Relaxed surfaces of GeMn2O6 (P-31m)

Miller indices refer to the conventional cell with roughly a = 4.7 Å, c = 4.2 Å. A slab's termination, or an adsorbate's site, needn't be the most stable one. Unless it was free, the lattice is the bulk crystal's, which may come from another functional.

A (0001) slab (8 Ge, 16 Mn and 48 O atoms), relaxed in r2SCAN:
72
Lattice="4.7148 0 0 0 8.1663 0 0 0 31.1087" pbc="T T F"
O 3.036 0 8.118
O 0.84 1.469 8.075
O 0.625 4.083 8.103
O 0.841 6.697 8.075
O 3.219 2.618 8.172
O 3.219 5.549 8.172
Ge 0.009 0 8.696
Mn 4.702 2.83 9.138
Mn 4.702 5.336 9.138
Mn 2.365 1.484 9.16
Mn 2.365 6.682 9.16
O 1.383 0 10.125
O 3.984 1.251 10.14
O 3.984 6.916 10.14
O 1.582 2.746 10.265
O 3.943 4.083 10.288
O 1.582 5.421 10.265
Ge 2.35 4.083 11.276
Ge 0.001 0 11.465
O 3.094 0 12.385
O 0.797 1.387 12.414
O 3.162 2.695 12.395
O 0.772 4.083 12.422
O 3.162 5.471 12.395
O 0.797 6.78 12.414
Mn 4.708 2.736 13.444
Mn 4.708 5.431 13.444
Mn 2.362 1.375 13.46
Mn 2.362 6.791 13.46
O 1.584 0 14.486
O 3.921 1.369 14.482
O 1.568 2.712 14.492
O 3.937 4.083 14.488
O 1.568 5.454 14.492
O 3.921 6.797 14.482
Ge 0.006 0 15.553
Ge 2.352 4.083 15.555
O 3.135 0 16.621
O 0.79 1.371 16.617
O 3.151 2.714 16.627
O 0.774 4.083 16.623
O 3.151 5.452 16.627
O 0.79 6.795 16.617
Mn 4.71 2.708 17.649
Mn 4.71 5.458 17.649
Mn 2.364 1.348 17.665
Mn 2.364 6.819 17.665
O 1.585 0 18.687
O 3.911 1.388 18.713
O 1.561 2.696 18.694
O 3.979 4.083 18.723
O 1.561 5.47 18.694
O 3.911 6.778 18.713
Ge 2.357 4.083 19.644
Ge 0.007 0 19.833
O 3.129 0 20.821
O 0.775 1.337 20.844
O 0.775 6.829 20.844
O 3.088 2.832 20.968
O 0.975 4.083 20.984
O 3.088 5.334 20.968
Mn 4.707 2.599 21.948
Mn 4.707 5.567 21.948
Mn 2.37 1.253 21.97
Mn 2.37 6.913 21.97
Ge 2.348 4.083 22.413
O 3.853 1.465 22.936
O 3.853 6.701 22.936
O 1.732 0 23.006
O 1.517 2.614 23.034
O 4.036 4.083 22.991
O 1.517 5.552 23.034

A (0001) slab (4 Ge, 8 Mn and 24 O atoms, net moment 2 μB), relaxed in r2SCAN with the first 14 atoms held:
36
Lattice="4.7148 0 0 -2.3574 4.0832 0 0 0 30.0436" pbc="T T F"
Mn 2.357 1.361 12.386
Mn 0 2.722 12.386
O 1.586 0 13.424
O -0.793 1.374 13.424
O 1.564 2.709 13.424
Ge 0 0 14.489
O 3.128 0 15.554
O 0.793 1.374 15.554
O -1.564 2.709 15.554
Mn 2.357 1.361 16.593
Mn 0 2.722 16.593
O 1.586 0 17.631
O -0.793 1.374 17.631
O 1.564 2.709 17.631
O 0.861 1.509 7.178
O -1.481 2.583 7.178
O 0.62 4.074 7.178
Mn 0 2.722 7.988
Mn 2.357 1.361 8.256
O -0.757 1.354 9.205
O 1.563 2.751 9.205
O -0.807 4.061 9.205
Ge 0 0 10.273
O 3.121 0.002 11.348
O 0.799 1.379 11.348
O 3.152 2.702 11.348
Ge 0 0 18.691
O 3.152 0 19.777
O 0.782 1.354 19.777
O -1.576 2.729 19.777
Mn 2.357 1.361 20.795
Mn 0 2.722 20.795
O 1.663 0 21.881
O -0.832 1.44 21.881
O 1.526 2.643 21.881
Ge 0 0 22.853

A (10-12) slab (12 Ge, 24 Mn and 72 O atoms), relaxed in r2SCAN with the first 40 atoms held:
108
Lattice="4.7148 0 0 0 18.3727 0 0 0 25.5236" pbc="T T F"
O 1.586 3.366 10.88
O 0.771 7.971 10.904
O 1.586 12.552 10.88
O 0.771 17.158 10.904
Mn 0 0.47 11.203
Mn 0 9.657 11.203
O 3.922 2.144 11.509
O 3.151 6.75 11.533
O 3.922 11.331 11.509
O 3.151 15.936 11.533
Ge 0 3.854 11.827
Ge 0 13.04 11.827
O 1.564 0.957 12.121
O 0.793 5.563 12.144
O 1.564 10.144 12.121
O 0.793 14.749 12.144
Mn 0 7.237 12.45
Mn 0 16.423 12.45
O 3.128 4.341 12.774
O 3.944 8.922 12.75
O 3.128 13.528 12.774
O 3.944 18.109 12.75
Mn 2.357 6.027 13.073
Mn 2.357 15.213 13.073
O 0.793 3.12 13.403
O 1.564 7.701 13.379
O 0.793 12.306 13.403
O 1.564 16.887 13.379
Ge 2.357 0.224 13.697
Ge 2.357 9.41 13.697
O 3.151 1.933 14.014
O 3.922 6.514 13.991
O 3.151 11.119 14.014
O 3.922 15.7 13.991
Mn 2.357 3.607 14.32
Mn 2.357 12.793 14.32
O 0.771 0.712 14.644
O 1.586 5.293 14.62
O 0.771 9.898 14.644
O 1.586 14.479 14.62
O 4.696 1.077 7.089
O 4.695 10.263 7.089
O 2.531 8.894 7.513
O 2.532 18.08 7.512
O 3.257 4.734 7.812
O 3.257 13.921 7.812
Mn 4.339 8.617 7.888
Mn 4.339 17.804 7.888
O 0.901 3.734 8.212
O 0.901 12.92 8.212
O 1.573 8.111 8.251
O 1.573 17.297 8.25
Ge 0.03 2.22 8.357
Ge 0.03 11.406 8.357
Mn 4.699 5.435 8.624
Mn 4.699 14.621 8.624
O 3.881 7.123 8.896
O 3.881 16.31 8.896
O 3.078 2.42 9.004
O 3.078 11.606 9.004
Mn 2.443 4.188 9.297
Mn 2.443 13.374 9.297
O 1.603 5.837 9.546
O 1.603 15.024 9.546
O 0.814 1.19 9.66
O 0.814 10.377 9.66
Ge 2.366 7.456 9.948
Ge 2.366 16.643 9.948
O 3.184 0.033 10.199
O 3.184 9.219 10.199
O 3.945 4.537 10.289
O 3.945 13.724 10.289
Mn 2.361 1.717 10.621
Mn 2.361 10.904 10.621
Mn 4.711 2.36 14.903
Mn 4.711 11.546 14.903
O 3.127 8.726 15.234
O 3.127 17.913 15.234
O 3.888 4.045 15.324
O 3.888 13.231 15.324
Ge 4.706 5.808 15.576
Ge 4.706 14.994 15.576
O 1.543 2.887 15.864
O 1.544 12.073 15.864
O 0.755 7.426 15.978
O 0.755 16.613 15.978
Mn 4.629 9.076 16.227
Mn 4.629 18.262 16.227
O 3.994 1.657 16.519
O 3.994 10.844 16.519
O 3.192 6.141 16.628
O 3.192 15.327 16.628
Mn 2.373 7.829 16.9
Mn 2.373 17.016 16.9
Ge 2.327 1.857 17.167
Ge 2.327 11.044 17.167
O 1.457 0.344 17.312
O 0.784 5.153 17.273
O 1.457 9.53 17.312
O 0.784 14.339 17.273
Mn 2.734 4.647 17.636
Mn 2.734 13.833 17.636
O 3.816 8.529 17.711
O 3.816 17.716 17.711
O 4.541 4.37 18.011
O 4.541 13.556 18.011
O 2.377 3.001 18.434
O 2.377 12.187 18.434

A (10-11) slab (8 Ge, 16 Mn and 48 O atoms), relaxed in r2SCAN:
72
Lattice="4.7148 0 0 0 11.7256 0 0 0 25.4751" pbc="T T F"
O 3.173 2.555 7.144
O 0.816 8.418 7.144
O 3.773 5.093 7.533
O 1.415 10.955 7.533
Mn 4.503 3.497 7.889
Mn 2.146 9.36 7.889
O 0.715 1.711 7.965
O 3.073 7.574 7.965
O 1.487 4.172 8.352
O 3.845 10.035 8.352
Ge 2.428 5.844 8.47
Ge 0.07 11.707 8.47
Mn 2.298 2.428 8.67
Mn 4.656 8.291 8.67
O 3.118 0.742 9.041
O 0.76 6.605 9.041
O 3.845 3.221 9.527
O 1.488 9.084 9.527
O 3.16 5.652 10.122
O 0.803 11.515 10.122
O 1.538 2.246 10.471
O 3.895 8.109 10.471
Mn 2.366 0.589 10.773
Mn 0.009 6.452 10.773
O 0.804 4.746 11.004
O 3.161 10.609 11.004
Ge 0.024 3.019 11.257
Ge 2.381 8.882 11.257
O 3.917 1.308 11.506
O 1.559 7.171 11.506
Mn 2.351 5.482 11.79
Mn 4.708 11.344 11.79
O 3.134 3.781 12.002
O 0.777 9.644 12.002
O 1.567 0.37 12.477
O 3.924 6.233 12.477
O 0.79 2.824 12.998
O 3.148 8.687 12.998
O 1.581 5.276 13.473
O 3.938 11.139 13.473
Mn 2.364 3.576 13.685
Mn 0.006 9.438 13.685
O 3.155 1.887 13.969
O 0.798 7.75 13.969
Ge 2.333 0.176 14.218
Ge 4.691 6.038 14.218
O 3.911 4.311 14.471
O 1.553 10.174 14.471
Mn 4.706 2.605 14.702
Mn 2.349 8.468 14.702
O 0.819 0.948 15.004
O 3.177 6.811 15.004
O 1.555 3.405 15.353
O 3.912 9.268 15.353
O 0.87 5.836 15.948
O 3.227 11.699 15.948
O 3.955 2.453 16.434
O 1.597 8.315 16.434
Mn 0.059 0.766 16.805
Mn 2.417 6.629 16.805
Ge 2.287 3.213 17.005
Ge 4.645 9.076 17.005
O 3.228 4.885 17.123
O 0.87 10.748 17.123
O 1.642 1.484 17.51
O 4 7.346 17.51
Mn 0.212 5.56 17.586
Mn 2.569 11.423 17.586
O 0.942 3.965 17.942
O 3.3 9.827 17.942
O 3.899 0.639 18.331
O 1.542 6.502 18.331

A (11-22) slab (14 Ge, 28 Mn and 84 O atoms), relaxed in r2SCAN:
126
Lattice="8.1663 0 0 0 12.638 0 0 0 24.2205" pbc="T T F"
O 0 1.803 6.968
O 0 8.122 6.968
O 0 4.681 7.118
O 0 11 7.118
O 2.553 1.876 7.184
O 5.614 1.875 7.184
O 2.553 8.195 7.184
O 5.614 8.195 7.184
Mn 1.471 3.227 7.465
Mn 6.695 3.227 7.465
Mn 1.471 9.546 7.465
Mn 6.695 9.546 7.465
O 2.716 4.425 7.622
O 5.451 4.425 7.622
O 2.716 10.744 7.622
O 5.451 10.744 7.622
Ge 0 0.114 7.664
Ge 0 6.434 7.664
O 4.083 0.158 8.591
O 4.083 6.477 8.591
O 1.417 0.094 8.749
O 6.75 0.094 8.749
O 1.417 6.413 8.749
O 6.75 6.413 8.749
Mn 2.745 1.42 8.914
Mn 5.421 1.42 8.914
Ge 4.083 4.56 8.86
Mn 2.745 7.739 8.914
Mn 5.421 7.739 8.914
Ge 4.083 10.879 8.86
O 1.342 2.695 9.19
O 4.083 2.668 9.211
O 6.824 2.695 9.19
O 1.342 9.014 9.19
O 4.083 8.987 9.211
O 6.824 9.014 9.19
O 0 4.702 10.243
O 0 11.021 10.243
O 2.721 4.688 10.297
O 5.446 4.688 10.297
O 2.721 11.007 10.297
O 5.446 11.007 10.297
Ge 0 2.822 10.561
Mn 1.39 5.964 10.577
Mn 6.776 5.964 10.577
Ge 0 9.141 10.561
Mn 1.39 12.283 10.577
Mn 6.776 12.283 10.577
O 0 0.922 10.783
O 2.729 0.919 10.78
O 5.437 0.919 10.78
O 0 7.241 10.783
O 2.729 7.238 10.78
O 5.437 7.238 10.78
O 1.377 2.923 11.848
O 4.083 2.94 11.83
O 6.789 2.923 11.848
O 1.377 9.242 11.848
O 6.789 9.242 11.848
O 4.083 9.259 11.83
Ge 4.083 1.042 12.11
Mn 2.743 4.202 12.11
Mn 5.424 4.202 12.11
Ge 4.083 7.361 12.11
Mn 2.743 10.521 12.11
Mn 5.424 10.521 12.11
O 1.377 5.48 12.372
O 4.083 5.463 12.39
O 6.789 5.48 12.372
O 1.377 11.799 12.372
O 4.083 11.782 12.39
O 6.789 11.799 12.372
O 0 1.162 13.437
O 2.729 1.165 13.441
O 5.437 1.165 13.441
O 0 7.481 13.437
O 2.729 7.484 13.441
O 5.437 7.484 13.441
Mn 1.39 2.439 13.644
Mn 6.776 2.439 13.644
Mn 1.39 8.758 13.644
Mn 6.776 8.758 13.644
Ge 0 5.581 13.659
Ge 0 11.9 13.659
O 2.721 3.716 13.924
O 5.446 3.716 13.924
O 2.721 10.035 13.924
O 5.446 10.035 13.924
O 0 3.701 13.977
O 0 10.02 13.977
O 1.342 5.709 15.03
O 4.083 5.735 15.009
O 6.824 5.709 15.03
O 1.342 12.028 15.03
O 6.824 12.028 15.03
O 4.083 12.054 15.009
Mn 2.745 0.664 15.306
Mn 5.421 0.664 15.306
Mn 2.745 6.983 15.306
Mn 5.421 6.983 15.306
Ge 4.083 3.844 15.361
Ge 4.083 10.163 15.361
O 1.417 1.99 15.472
O 6.75 1.99 15.472
O 1.417 8.309 15.472
O 6.75 8.309 15.472
O 4.083 1.926 15.63
O 4.083 8.245 15.63
Ge 0 1.97 16.556
O 2.716 3.978 16.598
O 5.451 3.978 16.598
Ge 0 8.289 16.556
O 2.716 10.297 16.598
O 5.451 10.297 16.598
Mn 1.471 5.176 16.756
Mn 6.695 5.176 16.756
Mn 1.471 11.495 16.756
Mn 6.695 11.495 16.756
O 2.553 0.209 17.036
O 5.614 0.209 17.036
O 2.553 6.528 17.036
O 5.614 6.528 17.036
O 0 3.722 17.102
O 0 10.041 17.102
O 0 0.281 17.252
O 0 6.6 17.252
